Relaxed surfaces of La5Si4 (P41212)

Miller indices refer to the conventional cell with roughly a = 8.0 Å, c = 15.4 Å. A slab's termination, or an adsorbate's site, needn't be the most stable one. Unless it was free, the lattice is the bulk crystal's, which may come from another functional.

A (001) slab with La3Si2 beyond the crystal's formula (48 La and 38 Si atoms, net moment 13.4 μB), relaxed in r2SCAN:
86
Lattice="11.3819 0 0 0 11.3819 0 0 0 33.9636" pbc="T T F"
La 3.47 9.231 8.288
Si 6.482 9.199 8.332
La 9.015 3.555 8.378
La 6.4 0.673 8.995
La 0.72 6.363 9.101
La 6.434 6.36 9.073
Si 0.596 9.229 9.058
La 0.775 0.707 9.153
Si 6.274 3.513 9.268
La 9.151 9.193 10.051
Si 9.319 1.21 10.232
Si 3.61 6.876 10.25
Si 3.625 0.161 10.327
La 3.565 3.499 10.331
Si 9.327 5.83 10.328
La 0.033 3.497 11.097
La 5.736 9.192 11.237
Si 7.768 0.155 11.777
Si 2.059 5.863 11.808
La 7.743 3.489 11.925
Si 7.784 6.867 11.946
La 1.989 9.189 11.869
Si 2.082 1.153 11.957
La 10.549 0.577 13.04
La 5.08 0.831 13.037
La 10.75 6.535 13.037
La 4.861 6.281 13.062
Si 10.228 3.597 14.089
La 2.218 3.59 14.173
Si 4.491 9.293 14.158
La 7.95 9.27 14.197
Si 5.529 3.588 14.302
Si 11.239 9.28 14.328
La 7.887 5.698 15.006
La 2.189 11.377 15.001
Si 11.258 2.086 15.702
Si 5.582 7.781 15.731
Si 4.507 2.087 15.934
La 7.916 2.109 15.859
La 2.216 7.784 15.86
Si 10.198 7.779 15.955
La 10.78 4.835 16.986
La 4.839 5.085 16.973
La 5.092 10.538 16.992
La 10.531 10.787 16.989
Si 7.778 4.507 18.025
Si 2.087 10.2 18.025
La 2.091 2.215 18.107
La 7.8 7.919 18.116
Si 2.085 5.583 18.25
Si 7.781 11.259 18.262
La 5.689 2.193 18.96
La 0.003 7.884 18.972
Si 3.587 11.244 19.648
Si 9.279 5.528 19.662
La 9.277 2.22 19.798
Si 3.601 4.485 19.811
La 3.581 7.952 19.773
Si 9.289 10.234 19.884
La 0.585 4.861 20.91
La 6.524 5.08 20.929
La 6.27 10.552 20.929
La 0.841 10.752 20.937
Si 6.844 2.083 22.01
La 9.18 7.744 22.046
Si 1.174 7.786 22.029
La 3.497 1.992 22.1
Si 0.17 2.061 22.167
Si 5.847 7.769 22.187
La 3.5 5.738 22.729
La 9.187 0.035 22.876
Si 5.852 3.627 23.639
La 9.188 3.565 23.641
Si 0.138 9.329 23.646
Si 1.185 3.612 23.723
Si 6.9 9.32 23.735
La 3.502 9.154 23.916
Si 9.204 6.275 24.701
La 6.397 0.777 24.815
Si 3.538 0.597 24.911
La 0.672 0.722 24.873
La 0.669 6.436 24.901
La 6.364 6.401 24.971
Si 3.509 6.484 25.634
La 9.242 9.017 25.593
La 3.542 3.471 25.68

A (001) slab with La4 beyond the crystal's formula (24 La and 16 Si atoms, net moment 10.9 μB), relaxed in r2SCAN:
40
Lattice="8.0482 0 0 0 8.0482 0 0 0 33.664" pbc="T T F"
La 4.002 1.003 8.327
La 0.264 0.796 9.121
La 3.833 5.224 9.073
Si 5.794 7.387 10.084
Si 2.416 2.725 10.19
La 0.081 5.034 10.278
La 5.613 2.521 10.811
Si 5.385 5.594 11.676
Si 0.63 2.316 11.838
La 3.033 7.953 11.777
La 3.002 4.17 12.902
La 7.05 7.889 12.901
Si 4.686 1.707 13.925
La 7.059 4.078 14.029
Si 1.36 6.433 14.17
La 1.559 1.531 14.871
Si 6.478 1.369 15.56
La 4.111 7.063 15.678
Si 1.693 4.648 15.799
La 4.205 2.997 16.821
La 7.868 7.021 16.843
Si 2.331 0.624 17.865
La 7.961 3.039 17.986
Si 5.594 5.394 18.104
La 2.465 5.556 18.793
Si 2.664 2.409 19.494
La 5.014 0.054 19.635
Si 7.386 5.731 19.739
La 1.022 0.145 20.762
La 5.022 3.865 20.763
Si 3.394 6.34 21.826
La 0.991 3.929 21.887
Si 6.688 1.57 21.988
La 6.46 6.545 22.853
La 3.943 1.01 23.386
Si 1.608 6.749 23.474
Si 6.279 3.363 23.58
La 3.76 4.82 24.543
La 0.191 1.2 24.591
La 0.022 5.027 25.337

A (001) slab with La4Si4 beyond the crystal's formula (24 La and 20 Si atoms, net moment 4.6 μB), relaxed in r2SCAN:
44
Lattice="8.0482 0 0 0 8.0482 0 0 0 33.9636" pbc="T T F"
Si 1.013 2.059 8.325
La 3.098 7.972 8.28
La 7.054 0.004 8.954
La 3.04 4.079 9.012
Si 5.162 5.954 9.318
La 7.172 3.959 10.074
Si 4.628 1.69 10.22
Si 1.359 6.477 10.299
La 1.519 1.555 11.223
Si 6.454 1.343 11.75
Si 1.709 4.676 11.907
La 4.138 6.999 11.904
La 4.196 3.034 13.017
La 7.861 6.993 12.994
Si 2.3 0.627 14.146
La 7.917 3.088 14.179
Si 5.598 5.403 14.321
La 2.455 5.569 14.987
Si 2.606 2.474 15.694
La 4.973 0.083 15.868
Si 7.391 5.737 15.941
La 1.006 0.178 16.99
La 5.03 3.846 16.974
Si 3.367 6.335 18.023
La 0.949 3.941 18.095
Si 6.63 1.55 18.27
La 6.479 6.504 18.977
Si 1.574 6.67 19.642
La 3.893 0.936 19.785
Si 6.324 3.397 19.817
La 0.171 0.99 20.947
La 3.837 5.08 20.97
La 0.114 5.073 22.059
Si 5.733 7.396 22.056
Si 2.43 2.681 22.213
La 5.543 2.469 22.741
Si 0.604 2.334 23.743
Si 5.383 5.595 23.665
La 3.148 0.065 23.89
Si 1.138 6.118 24.646
La 3.03 4.02 25.009
La 7.064 7.993 24.951
Si 5.037 1.965 25.638
La 7.122 4.1 25.683

A (001) slab with LaSi2 beyond the crystal's formula (46 La and 38 Si atoms, net moment 10.8 μB), relaxed in r2SCAN:
84
Lattice="11.3819 0 0 0 11.3819 0 0 0 33.9636" pbc="T T F"
La 9.14 3.563 8.223
Si 0.765 3.53 8.417
Si 6.253 3.554 8.922
La 0.804 0.567 9.127
La 6.27 0.726 9.064
La 6.312 6.381 9.108
La 0.777 6.52 9.056
Si 0.264 9.218 9.953
La 8.896 9.22 10.05
Si 9.238 1.216 10.179
La 3.432 3.532 10.153
Si 9.223 5.886 10.244
Si 3.622 6.761 10.345
Si 3.621 0.337 10.452
La 5.494 9.252 10.982
La 11.312 3.574 11.227
Si 7.706 0.172 11.732
La 7.629 3.514 11.802
Si 2.048 5.844 11.859
Si 7.703 6.91 11.879
Si 2.076 1.243 12.032
La 2.179 9.23 12.044
La 10.727 6.788 12.868
La 10.553 0.491 12.956
La 5.092 0.85 13.097
La 4.87 6.294 13.088
Si 10.143 3.593 14.133
Si 4.616 9.306 14.104
La 2.238 3.626 14.208
La 7.921 9.296 14.159
Si 5.564 3.613 14.336
Si 11.289 9.331 14.433
La 7.937 5.689 14.943
La 2.214 0.035 15.066
Si 11.255 2.068 15.671
Si 5.636 7.799 15.718
La 7.917 2.095 15.851
La 2.26 7.814 15.893
Si 4.503 2.129 15.962
Si 10.214 7.784 15.957
La 10.787 4.849 16.974
La 4.871 5.129 16.991
La 5.151 10.552 16.988
La 10.53 10.798 17.029
Si 7.813 4.519 17.994
La 2.087 2.266 18.111
La 7.815 7.912 18.123
Si 2.095 10.186 18.064
Si 2.101 5.621 18.239
Si 7.771 11.261 18.371
La 5.716 2.219 18.939
La 0.012 7.916 19.036
Si 9.303 5.549 19.641
Si 3.633 11.31 19.558
La 9.316 2.251 19.78
La 3.603 7.912 19.828
Si 3.61 4.614 19.872
Si 9.299 10.122 19.872
La 0.6 4.872 20.893
La 6.54 5.094 20.886
La 6.169 10.551 21.048
La 1.099 10.722 21.131
La 3.534 2.186 21.945
Si 6.93 2.079 21.965
Si 0.15 2.051 22.123
Si 1.22 7.702 22.109
La 9.207 7.63 22.182
Si 5.863 7.701 22.263
La 9.254 11.324 22.764
La 3.558 5.496 22.992
Si 6.03 3.627 23.54
Si 1.069 3.623 23.639
Si 0.194 9.22 23.747
La 9.222 3.433 23.838
Si 6.907 9.235 23.814
La 3.528 8.889 23.944
Si 3.527 0.257 24.022
La 0.83 0.777 24.927
La 6.253 0.804 24.862
La 0.69 6.311 24.879
La 6.414 6.269 24.929
Si 9.245 6.252 25.064
Si 9.223 0.762 25.574
La 9.254 9.138 25.767
